Relaxed structures from a DFT study of an O dangling bond (backed by two Hf) near the interface of amorphous HfO2 on monolayer MoS2

They can include metastable forms and reference structures, such as a clean host or a free molecule. Learned potentials proposed many of the starting structures, and made any amorphous part.

A periodic cell (H7Hf46Mo16O96S32, charge -1), relaxed in r2SCAN+rVV10:
197
Lattice="12.6898 0 0 0 10.9897 0 0 0 19.6023" pbc="T T T"
S 7.739 1.407 1.518
S 10.945 1.412 1.54
S 9.359 4.138 1.529
S 12.54 4.141 1.542
S 6.154 4.15 1.542
S 1.432 6.894 1.542
S 7.746 6.897 1.516
S 10.948 6.881 1.496
S 12.55 9.649 1.503
S 3.017 9.661 1.55
S 9.357 9.666 1.522
S 1.425 1.406 1.552
S 4.571 1.414 1.562
S 3 4.15 1.587
S 4.564 6.918 1.58
S 6.16 9.66 1.561
Mo 10.958 8.716 3.045
Mo 2.995 0.492 3.124
Mo 6.169 0.496 3.109
Mo 9.337 0.498 3.073
Mo 12.522 0.473 3.088
Mo 1.414 3.229 3.131
Mo 4.59 3.238 3.128
Mo 7.758 3.24 3.077
Mo 10.941 3.242 3.101
Mo 3.002 5.986 3.13
Mo 6.175 5.988 3.094
Mo 9.351 5.988 3.061
Mo 12.523 5.983 3.086
Mo 1.426 8.727 3.088
Mo 4.59 8.742 3.125
Mo 7.758 8.728 3.074
S 7.761 1.417 4.646
S 10.909 1.392 4.641
S 9.344 4.169 4.637
S 7.776 6.906 4.632
S 10.925 6.902 4.622
S 9.368 9.62 4.581
S 12.523 9.618 4.619
S 1.383 1.381 4.663
S 4.587 1.404 4.684
S 3.009 4.154 4.699
S 6.196 4.163 4.654
S 12.512 4.17 4.664
S 1.408 6.904 4.666
S 4.606 6.903 4.674
S 2.992 9.642 4.675
S 6.195 9.648 4.67
H 9.07 10.078 6.692
H 9.004 3.398 7.144
O 2.403 1.998 7.209
O 12.061 2.553 7.324
O 12.228 7.547 7.324
O 11.88 10.654 7.259
O 9.119 10.793 7.339
H 6.271 5.424 7.412
Hf 10.718 1.18 7.541
O 6.672 6.304 7.527
O 3.618 6.629 7.547
O 5.3 3.877 7.725
O 1.522 4.766 7.662
O 4.28 9.763 7.826
O 8.924 2.802 7.908
O 1.885 9.71 7.971
O 5.115 1.079 8.244
Hf 3.566 4.744 8.201
Hf 3.03 0.471 8.305
Hf 1.008 2.852 8.368
O 11.049 4.884 8.388
Hf 0.009 5.981 8.384
Hf 12.616 9.211 8.352
O 7.519 8.988 8.458
Hf 6.532 2.587 8.642
Hf 3.261 8.163 8.677
Hf 5.937 10.219 8.842
O 7.46 0.689 9.23
Hf 7.166 7.058 9.237
O 1.374 7.409 9.15
O 1.038 1.085 9.301
O 10.443 0.714 9.438
O 9.081 6.401 9.38
O 10.659 8.849 9.402
Hf 9.067 10.062 9.389
O 3.032 3.157 9.482
O 7.424 4.379 9.529
Hf 9.568 4.376 9.6
O 5.26 8.031 9.588
O 3.614 5.572 10.073
O 0.778 4.055 10.169
O 3.144 0.089 10.296
O 12.12 6.512 10.336
O 0.436 9.618 10.357
O 5.903 2.539 10.515
O 11.107 3.192 10.569
O 8.403 8.533 10.82
O 5.779 10.561 10.783
Hf 10.169 7.343 10.894
O 3.071 8.229 10.857
O 8.538 2.654 11.003
O 6.525 6.234 11.073
Hf 1.125 0.424 11.18
Hf 0.875 7.827 11.172
Hf 10.29 1.569 11.308
Hf 2.631 3.987 11.266
O 8.843 10.931 11.297
Hf 7.074 1.073 11.413
O 10.196 5.331 11.377
Hf 4.595 6.816 11.363
Hf 6.795 4.176 11.527
Hf 12.14 4.697 11.628
Hf 4.014 10.092 11.822
O 1.426 5.619 11.938
O 1.786 2.212 12.095
O 11.605 8.19 12.104
O 12.011 0.73 12.188
O 4.848 4.478 12.2
O 5.282 8.545 12.456
O 2.077 10.238 12.514
Hf 8.218 9.299 12.736
O 6.795 2.455 13.017
O 8.14 4.692 13.028
O 9.229 7.397 12.975
O 4.514 0.529 13.053
O 1.441 7.917 13.071
O 3.723 6.603 13.248
O 7.135 10.909 13.184
O 9.782 1.702 13.29
O 12.304 3.591 13.329
O 9.925 9.829 13.491
O 2.704 4.071 13.561
O 12.154 6.157 13.677
Hf 1.736 6.096 13.997
Hf 11.018 7.949 14.029
Hf 11.151 0.355 14.128
Hf 1.311 2.591 14.106
O 5.991 5.999 14.231
Hf 8.501 3.029 14.258
Hf 5.048 7.826 14.341
Hf 5.851 0.892 14.424
Hf 4.568 4.523 14.353
Hf 8.031 6.297 14.389
O 7.198 8.347 14.415
Hf 1.578 9.46 14.393
O 12.219 9.589 14.544
O 1.688 0.542 14.671
O 3.53 9.102 14.856
O 4.751 2.552 15.055
O 9.977 6.199 15.134
Hf 11.537 4.791 15.182
O 12.421 1.767 15.319
O 0.899 4.561 15.309
O 10.161 3.281 15.442
O 1.341 7.537 15.412
O 7.497 1.805 15.515
O 7.812 4.541 15.509
O 3.343 5.728 15.515
O 5.695 10.284 15.64
O 10.154 0.543 15.803
O 9.892 8.735 15.883
O 2.256 2.613 16.074
O 5.228 7.805 16.383
O 11.964 6.535 16.457
O 7.832 6.941 16.483
O 5.277 4.501 16.602
Hf 7.074 8.909 16.596
Hf 1.275 0.731 16.705
O 1.62 9.685 16.669
Hf 3.873 9.517 16.856
Hf 11.211 2.092 17.017
Hf 4.227 2.507 17.039
Hf 10.143 7.13 17.106
O 11.813 4.081 17.159
O 8.056 10.55 17.177
O 3.337 0.548 17.264
Hf 1.212 3.996 17.271
Hf 7.176 5.077 17.318
Hf 0.802 7.732 17.268
O 12.055 0.137 17.396
Hf 3.783 5.982 17.445
Hf 10.241 10.199 17.354
Hf 7.733 1.578 17.477
O 3.045 7.914 17.812
O 5.782 1.588 17.866
O 1.603 5.923 17.874
O 11.576 8.488 17.936
O 0.545 2.223 17.994
O 3.23 3.994 18.052
O 5.632 9.475 18.144
O 9.733 1.299 18.183
O 7.807 3.451 18.151
O 9.158 5.67 18.227
O 8.917 8.522 18.256
O 5.656 6.098 18.521
H 5.822 10.356 18.502
H 9.537 4.878 18.625
H 5.812 6.92 19
H 8.788 8.343 19.193

A periodic cell (H7Hf46Mo16O96S32, charge +1), relaxed in r2SCAN+rVV10:
197
Lattice="12.6898 0 0 0 10.9897 0 0 0 19.6023" pbc="T T T"
S 7.814 6.921 1.55
S 11.021 6.908 1.536
S 9.431 9.687 1.547
S 1.5 1.434 1.603
S 4.639 1.44 1.608
S 7.807 1.437 1.551
S 11.022 1.435 1.573
S 3.073 4.178 1.637
S 6.222 4.182 1.578
S 9.425 4.166 1.559
S 12.616 4.165 1.588
S 1.506 6.917 1.596
S 4.637 6.942 1.627
S 3.085 9.685 1.608
S 6.226 9.684 1.597
S 12.628 9.675 1.553
Mo 6.241 0.523 3.142
Mo 9.407 0.523 3.092
Mo 12.594 0.502 3.14
Mo 7.827 3.27 3.105
Mo 11.007 3.269 3.129
Mo 6.247 6.016 3.133
Mo 9.418 6.015 3.09
Mo 12.587 6.007 3.13
Mo 1.496 8.747 3.143
Mo 11.029 8.743 3.081
Mo 7.829 8.757 3.101
Mo 3.067 0.522 3.18
Mo 1.488 3.253 3.183
Mo 4.665 3.266 3.17
Mo 3.078 6.013 3.181
Mo 4.661 8.763 3.17
S 10.987 6.928 4.65
S 9.437 9.653 4.603
S 1.471 1.419 4.705
S 4.672 1.433 4.72
S 7.838 1.444 4.667
S 10.967 1.422 4.659
S 3.086 4.179 4.738
S 6.275 4.19 4.688
S 9.411 4.197 4.663
S 12.568 4.189 4.697
S 1.474 6.92 4.708
S 4.686 6.926 4.716
S 7.849 6.936 4.663
S 12.585 9.645 4.654
S 3.069 9.662 4.716
S 6.276 9.677 4.7
H 9.109 10.062 6.726
O 2.364 1.998 7.152
H 9.039 3.397 7.155
O 11.83 10.635 7.22
O 12.05 2.539 7.285
O 12.205 7.536 7.291
O 9.091 10.809 7.335
H 6.263 5.414 7.412
O 6.664 6.299 7.499
O 3.586 6.636 7.503
Hf 10.693 1.18 7.578
O 1.492 4.763 7.626
O 5.273 3.872 7.693
O 4.247 9.765 7.813
O 8.944 2.78 7.9
O 1.852 9.715 7.94
O 5.078 1.076 8.224
Hf 3.542 4.75 8.169
Hf 3 0.461 8.301
Hf 12.582 9.203 8.336
Hf 0.962 2.867 8.382
O 11.029 4.869 8.372
Hf 12.676 5.977 8.377
O 7.497 8.988 8.446
Hf 6.499 2.578 8.638
Hf 3.231 8.162 8.659
Hf 5.911 10.214 8.833
O 1.338 7.418 9.124
O 7.43 0.69 9.218
Hf 7.145 7.059 9.222
O 1.006 1.082 9.273
O 2.985 3.13 9.416
O 9.056 6.387 9.373
O 10.63 8.836 9.379
Hf 9.04 10.054 9.396
O 10.447 0.687 9.457
O 7.403 4.355 9.508
Hf 9.544 4.367 9.601
O 5.231 8.024 9.56
O 3.589 5.55 10.038
O 0.752 4.066 10.137
O 3.11 0.077 10.278
O 12.098 6.507 10.328
O 0.404 9.616 10.333
O 5.867 2.534 10.505
O 11.089 3.179 10.556
O 3.042 8.213 10.833
O 8.38 8.527 10.81
O 5.748 10.557 10.769
Hf 10.144 7.333 10.89
O 8.513 2.651 11.001
O 6.494 6.223 11.044
Hf 1.088 0.417 11.166
Hf 0.845 7.83 11.16
Hf 10.264 1.565 11.323
Hf 2.617 3.976 11.254
Hf 4.565 6.806 11.348
O 8.815 10.929 11.293
Hf 7.043 1.069 11.412
O 10.175 5.32 11.371
Hf 6.766 4.172 11.516
Hf 12.118 4.69 11.626
Hf 3.989 10.086 11.815
O 1.415 5.593 11.921
O 1.753 2.214 12.061
O 11.578 8.19 12.093
O 11.987 0.722 12.196
O 4.807 4.476 12.169
O 5.249 8.53 12.437
O 2.042 10.229 12.492
Hf 8.195 9.293 12.734
O 4.484 0.523 13.041
O 6.762 2.453 13.009
O 8.108 4.687 13.021
O 9.205 7.39 12.966
O 1.415 7.904 13.055
O 3.699 6.591 13.238
O 7.103 10.9 13.175
O 9.754 1.693 13.297
O 12.274 3.574 13.319
O 2.682 4.052 13.539
O 9.899 9.821 13.497
O 12.128 6.141 13.649
Hf 1.717 6.083 13.983
Hf 10.997 7.939 14.021
Hf 11.126 0.343 14.136
Hf 1.285 2.582 14.093
O 5.965 5.984 14.221
Hf 8.472 3.026 14.255
Hf 4.544 4.51 14.34
Hf 5.024 7.814 14.329
Hf 5.822 0.886 14.417
Hf 8.006 6.29 14.384
O 7.17 8.339 14.405
Hf 1.556 9.45 14.38
O 12.197 9.577 14.545
O 1.66 0.536 14.656
O 3.514 9.104 14.839
O 4.731 2.549 15.056
O 9.951 6.194 15.126
Hf 11.513 4.784 15.168
O 12.399 1.761 15.32
O 0.874 4.549 15.292
O 10.136 3.274 15.441
O 1.337 7.526 15.396
O 7.47 1.797 15.509
O 7.791 4.537 15.513
O 3.319 5.701 15.506
O 5.677 10.287 15.649
O 10.13 0.543 15.818
O 9.863 8.737 15.894
O 2.235 2.606 16.067
O 11.942 6.547 16.423
O 5.205 7.799 16.373
O 7.807 6.941 16.485
O 5.256 4.496 16.618
Hf 7.054 8.911 16.584
Hf 1.257 0.725 16.696
O 1.603 9.678 16.654
Hf 3.853 9.51 16.846
Hf 11.192 2.091 17.018
Hf 4.206 2.5 17.04
Hf 10.12 7.122 17.097
O 11.791 4.085 17.152
Hf 0.786 7.727 17.25
O 8.036 10.544 17.202
O 3.317 0.542 17.264
Hf 1.191 3.991 17.258
Hf 7.148 5.078 17.318
O 12.036 0.13 17.397
Hf 3.76 5.971 17.435
Hf 10.219 10.191 17.365
Hf 7.713 1.577 17.468
O 3.027 7.908 17.812
O 5.766 1.585 17.878
O 1.577 5.918 17.869
O 11.564 8.473 17.945
O 0.523 2.219 17.994
O 3.204 3.985 18.061
O 9.717 1.3 18.203
O 7.783 3.451 18.162
O 9.139 5.675 18.248
O 5.612 9.459 18.152
O 8.912 8.514 18.278
O 5.627 6.123 18.538
H 5.808 10.349 18.484
H 9.522 4.852 18.575
H 5.777 7.014 18.882
H 8.781 8.267 19.198

A periodic cell (H7Hf46Mo16O96S32, net moment 1 μB), relaxed in r2SCAN+rVV10:
197
Lattice="12.6898 0 0 0 10.9897 0 0 0 19.6023" pbc="T T T"
S 7.779 1.42 1.535
S 9.398 4.15 1.544
S 7.786 6.908 1.533
S 10.991 6.893 1.516
S 9.4 9.675 1.534
S 12.595 9.661 1.531
S 1.469 1.418 1.581
S 4.612 1.425 1.587
S 10.991 1.421 1.558
S 3.043 4.162 1.615
S 6.195 4.165 1.56
S 12.584 4.151 1.567
S 1.476 6.903 1.571
S 4.607 6.928 1.606
S 3.058 9.671 1.581
S 6.199 9.67 1.58
Mo 6.212 0.508 3.127
Mo 9.378 0.508 3.083
Mo 12.564 0.486 3.118
Mo 7.799 3.254 3.091
Mo 10.979 3.254 3.115
Mo 6.218 6 3.115
Mo 9.39 6 3.075
Mo 12.561 5.993 3.109
Mo 1.468 8.734 3.117
Mo 7.8 8.741 3.088
Mo 11 8.728 3.064
Mo 4.632 8.75 3.149
Mo 3.038 0.505 3.154
Mo 1.458 3.239 3.16
Mo 4.635 3.25 3.151
Mo 3.047 5.997 3.157
S 7.819 6.92 4.648
S 10.961 6.913 4.636
S 9.409 9.635 4.592
S 12.56 9.628 4.638
S 1.435 1.4 4.685
S 4.637 1.416 4.703
S 7.807 1.429 4.657
S 10.942 1.406 4.651
S 3.055 4.165 4.72
S 6.244 4.175 4.673
S 9.384 4.182 4.65
S 12.544 4.178 4.682
S 1.447 6.909 4.688
S 4.654 6.912 4.697
S 3.037 9.648 4.697
S 6.243 9.661 4.686
H 9.09 10.068 6.71
H 9.022 3.398 7.15
O 2.381 2.003 7.178
O 11.851 10.643 7.237
O 12.054 2.543 7.302
O 12.215 7.544 7.304
O 9.101 10.802 7.336
H 6.266 5.42 7.412
O 6.667 6.302 7.511
O 3.598 6.632 7.523
Hf 10.702 1.179 7.562
O 1.502 4.765 7.644
O 5.283 3.874 7.708
O 4.261 9.765 7.82
O 8.934 2.79 7.903
O 1.866 9.714 7.954
O 5.093 1.078 8.234
Hf 3.551 4.746 8.184
Hf 3.013 0.466 8.304
Hf 12.596 9.208 8.343
Hf 0.976 2.863 8.38
O 11.04 4.874 8.38
Hf 12.683 5.982 8.379
O 7.506 8.988 8.452
Hf 6.513 2.584 8.641
Hf 3.244 8.162 8.667
Hf 5.922 10.217 8.838
O 1.354 7.414 9.135
O 7.442 0.69 9.223
Hf 7.154 7.058 9.229
O 1.021 1.083 9.285
O 10.444 0.7 9.449
O 3.003 3.139 9.445
O 9.067 6.394 9.376
O 10.642 8.842 9.389
Hf 9.051 10.057 9.393
O 7.412 4.366 9.517
Hf 9.555 4.372 9.6
O 5.243 8.026 9.572
O 3.6 5.556 10.055
O 0.763 4.055 10.156
O 3.126 0.081 10.285
O 12.108 6.509 10.331
O 0.418 9.616 10.343
O 5.882 2.537 10.51
O 11.096 3.185 10.562
O 3.055 8.219 10.843
O 8.39 8.53 10.815
O 5.763 10.558 10.775
Hf 10.155 7.338 10.892
O 8.523 2.651 11.002
O 6.508 6.228 11.057
Hf 1.104 0.419 11.172
Hf 0.858 7.828 11.165
Hf 10.274 1.567 11.317
Hf 2.621 3.978 11.259
O 8.827 10.93 11.295
Hf 7.056 1.071 11.413
O 10.184 5.326 11.373
Hf 4.578 6.808 11.355
Hf 6.78 4.174 11.521
Hf 12.127 4.693 11.629
Hf 4 10.088 11.818
O 1.42 5.604 11.928
O 1.771 2.21 12.078
O 11.59 8.189 12.098
O 11.998 0.725 12.191
O 4.827 4.477 12.184
O 5.264 8.536 12.445
O 2.058 10.232 12.501
Hf 8.206 9.296 12.735
O 4.499 0.525 13.045
O 6.777 2.454 13.013
O 8.123 4.689 13.025
O 9.216 7.393 12.97
O 1.426 7.909 13.062
O 3.71 6.596 13.243
O 7.118 10.904 13.18
O 9.767 1.697 13.294
O 12.288 3.579 13.323
O 2.692 4.06 13.548
O 9.912 9.824 13.494
O 12.138 6.146 13.659
Hf 1.725 6.088 13.989
Hf 11.007 7.943 14.025
Hf 11.137 0.349 14.133
Hf 1.298 2.583 14.1
O 5.976 5.991 14.226
Hf 8.486 3.028 14.258
Hf 4.555 4.515 14.345
Hf 5.035 7.819 14.335
Hf 5.835 0.889 14.42
Hf 8.017 6.293 14.387
O 7.182 8.343 14.41
Hf 1.566 9.454 14.385
O 12.207 9.582 14.544
O 1.675 0.537 14.663
O 3.521 9.103 14.846
O 4.74 2.55 15.056
O 9.962 6.195 15.129
Hf 11.524 4.785 15.174
O 12.409 1.763 15.32
O 0.885 4.554 15.299
O 10.146 3.278 15.443
O 1.341 7.53 15.402
O 7.482 1.801 15.511
O 7.799 4.539 15.512
O 3.33 5.712 15.51
O 5.685 10.286 15.644
O 10.141 0.541 15.81
O 9.878 8.736 15.887
O 2.246 2.609 16.07
O 11.953 6.541 16.434
O 5.215 7.802 16.378
O 7.817 6.942 16.484
O 5.265 4.497 16.612
Hf 7.062 8.911 16.59
Hf 1.264 0.727 16.701
O 1.611 9.68 16.661
Hf 3.861 9.513 16.85
Hf 11.201 2.091 17.018
Hf 4.216 2.502 17.041
Hf 10.133 7.126 17.1
O 11.801 4.083 17.156
O 8.045 10.547 17.19
O 3.325 0.544 17.265
Hf 1.2 3.993 17.263
Hf 7.161 5.078 17.318
Hf 0.792 7.728 17.257
O 12.045 0.133 17.399
Hf 3.77 5.975 17.439
Hf 10.231 10.195 17.359
Hf 7.724 1.578 17.472
O 3.036 7.91 17.813
O 5.775 1.586 17.873
O 1.588 5.92 17.872
O 11.571 8.478 17.942
O 0.534 2.221 17.994
O 3.216 3.988 18.058
O 5.62 9.47 18.148
O 9.724 1.3 18.194
O 7.794 3.452 18.157
O 9.15 5.671 18.236
O 8.916 8.517 18.268
O 5.64 6.113 18.53
H 5.812 10.36 18.484
H 9.531 4.857 18.585
H 5.793 6.981 18.925
H 8.788 8.3 19.196

A periodic cell (H7Hf46Mo16O96S32, charge -1), relaxed in HSE06+D3(BJ):
197
Lattice="12.6898 0 0 0 10.9897 0 0 0 19.6023" pbc="T T T"
S 7.689 6.867 1.546
S 10.884 6.853 1.533
S 12.479 9.617 1.537
S 1.357 1.37 1.572
S 4.512 1.376 1.578
S 7.683 1.372 1.551
S 10.88 1.378 1.575
S 2.935 4.112 1.597
S 6.097 4.116 1.562
S 9.298 4.109 1.559
S 12.472 4.109 1.567
S 1.364 6.861 1.562
S 4.505 6.882 1.593
S 2.95 9.626 1.568
S 6.1 9.622 1.581
S 9.29 9.628 1.567
Mo 12.461 0.441 3.099
Mo 2.932 0.458 3.119
Mo 6.106 0.46 3.109
Mo 9.274 0.464 3.09
Mo 1.351 3.195 3.126
Mo 4.527 3.203 3.119
Mo 7.696 3.207 3.084
Mo 10.879 3.211 3.109
Mo 2.939 5.95 3.119
Mo 6.113 5.953 3.095
Mo 9.288 5.956 3.074
Mo 12.461 5.95 3.091
Mo 1.361 8.694 3.09
Mo 4.525 8.707 3.12
Mo 7.691 8.693 3.087
Mo 10.894 8.684 3.066
S 1.33 1.351 4.645
S 7.692 1.383 4.633
S 10.854 1.364 4.63
S 6.126 4.127 4.632
S 9.28 4.135 4.625
S 12.456 4.136 4.645
S 1.351 6.869 4.641
S 4.538 6.867 4.646
S 7.707 6.868 4.621
S 10.867 6.866 4.617
S 9.299 9.586 4.581
S 12.466 9.587 4.61
S 4.523 1.371 4.656
S 2.946 4.12 4.665
S 2.93 9.609 4.65
S 6.122 9.614 4.651
H 9.097 10.093 6.685
H 9.024 3.406 7.126
O 2.396 1.988 7.201
O 12.073 2.557 7.331
O 12.24 7.57 7.316
O 11.895 10.665 7.26
O 9.139 10.797 7.337
H 6.288 5.441 7.435
Hf 10.735 1.187 7.538
O 6.703 6.311 7.536
O 3.621 6.641 7.566
O 5.312 3.904 7.743
O 1.53 4.776 7.681
O 4.291 9.778 7.834
O 8.949 2.819 7.891
O 1.899 9.722 7.966
O 5.126 1.095 8.238
Hf 3.579 4.763 8.222
Hf 3.034 0.479 8.302
Hf 1.025 2.857 8.366
O 11.061 4.91 8.377
Hf 0.015 6.007 8.368
Hf 12.632 9.226 8.354
O 7.525 9.014 8.468
Hf 6.538 2.606 8.65
Hf 3.27 8.183 8.679
Hf 5.947 10.25 8.838
O 1.377 7.432 9.143
O 7.467 0.707 9.229
Hf 7.179 7.088 9.237
O 1.066 1.095 9.307
O 10.449 0.726 9.434
O 9.086 6.411 9.385
O 10.67 8.859 9.401
Hf 9.083 10.075 9.388
O 3.033 3.171 9.475
O 7.454 4.36 9.535
Hf 9.588 4.394 9.588
O 5.268 8.03 9.587
O 3.622 5.563 10.098
O 0.787 4.029 10.198
O 3.159 0.085 10.293
O 12.141 6.515 10.326
O 0.454 9.624 10.361
O 5.922 2.55 10.523
O 11.101 3.21 10.569
O 3.087 8.228 10.847
O 8.43 8.544 10.823
O 5.797 10.564 10.776
Hf 10.188 7.352 10.885
O 8.547 2.651 11.023
O 6.535 6.234 11.051
Hf 1.148 0.427 11.181
Hf 0.891 7.829 11.171
Hf 10.298 1.58 11.306
Hf 2.62 3.987 11.265
O 8.856 10.94 11.293
Hf 7.086 1.081 11.416
O 10.212 5.348 11.368
Hf 4.613 6.821 11.362
Hf 6.821 4.181 11.534
Hf 12.149 4.707 11.629
Hf 4.036 10.104 11.82
O 1.429 5.627 11.937
O 1.812 2.208 12.106
O 11.627 8.181 12.095
O 12.026 0.745 12.176
O 4.894 4.489 12.222
O 5.282 8.545 12.455
O 2.105 10.247 12.513
Hf 8.249 9.314 12.737
O 4.557 0.545 13.032
O 6.824 2.458 13.023
O 8.155 4.705 13.041
O 9.249 7.415 12.981
O 1.47 7.923 13.065
O 7.158 10.914 13.18
O 9.81 1.718 13.288
O 12.333 3.608 13.324
O 3.75 6.599 13.252
O 2.719 4.086 13.549
O 9.955 9.84 13.483
O 12.174 6.171 13.692
Hf 1.751 6.105 13.993
Hf 11.038 7.966 14.02
Hf 11.181 0.369 14.115
Hf 1.333 2.604 14.105
O 6.015 6.018 14.248
Hf 8.53 3.044 14.26
Hf 4.585 4.546 14.344
Hf 5.068 7.835 14.338
Hf 5.877 0.914 14.413
Hf 8.056 6.313 14.403
O 7.215 8.359 14.411
Hf 1.6 9.466 14.388
O 12.247 9.605 14.513
O 1.703 0.546 14.67
O 3.551 9.108 14.853
O 4.774 2.568 15.051
O 10.007 6.226 15.141
Hf 11.563 4.809 15.192
O 12.445 1.778 15.308
O 0.921 4.564 15.306
O 10.19 3.3 15.432
O 1.339 7.548 15.404
O 7.523 1.821 15.513
O 7.845 4.563 15.517
O 3.358 5.738 15.514
O 5.715 10.301 15.628
O 10.189 0.552 15.791
O 9.962 8.742 15.878
O 2.279 2.618 16.068
O 5.242 7.831 16.382
O 11.99 6.511 16.497
O 7.851 6.973 16.493
O 5.297 4.517 16.603
Hf 7.07 8.937 16.589
Hf 1.305 0.738 16.698
O 1.647 9.691 16.662
Hf 3.885 9.521 16.852
Hf 11.242 2.093 17.006
Hf 4.252 2.513 17.033
Hf 10.181 7.148 17.116
O 11.842 4.069 17.155
O 8.084 10.555 17.165
O 3.357 0.557 17.259
Hf 1.236 3.997 17.266
Hf 7.2 5.093 17.321
Hf 0.832 7.73 17.268
Hf 10.275 10.21 17.336
O 12.082 0.15 17.39
Hf 3.799 5.978 17.445
Hf 7.758 1.587 17.473
O 3.059 7.917 17.806
O 5.806 1.594 17.858
O 1.636 5.92 17.876
O 11.628 8.493 17.933
O 0.577 2.224 17.985
O 3.251 3.993 18.044
O 7.819 3.459 18.141
O 5.64 9.523 18.135
O 9.756 1.306 18.166
O 9.178 5.682 18.226
O 8.996 8.553 18.27
H 5.812 10.42 18.449
O 5.667 6.092 18.527
H 9.551 4.891 18.62
H 5.824 6.878 19.055
H 8.906 8.444 19.217
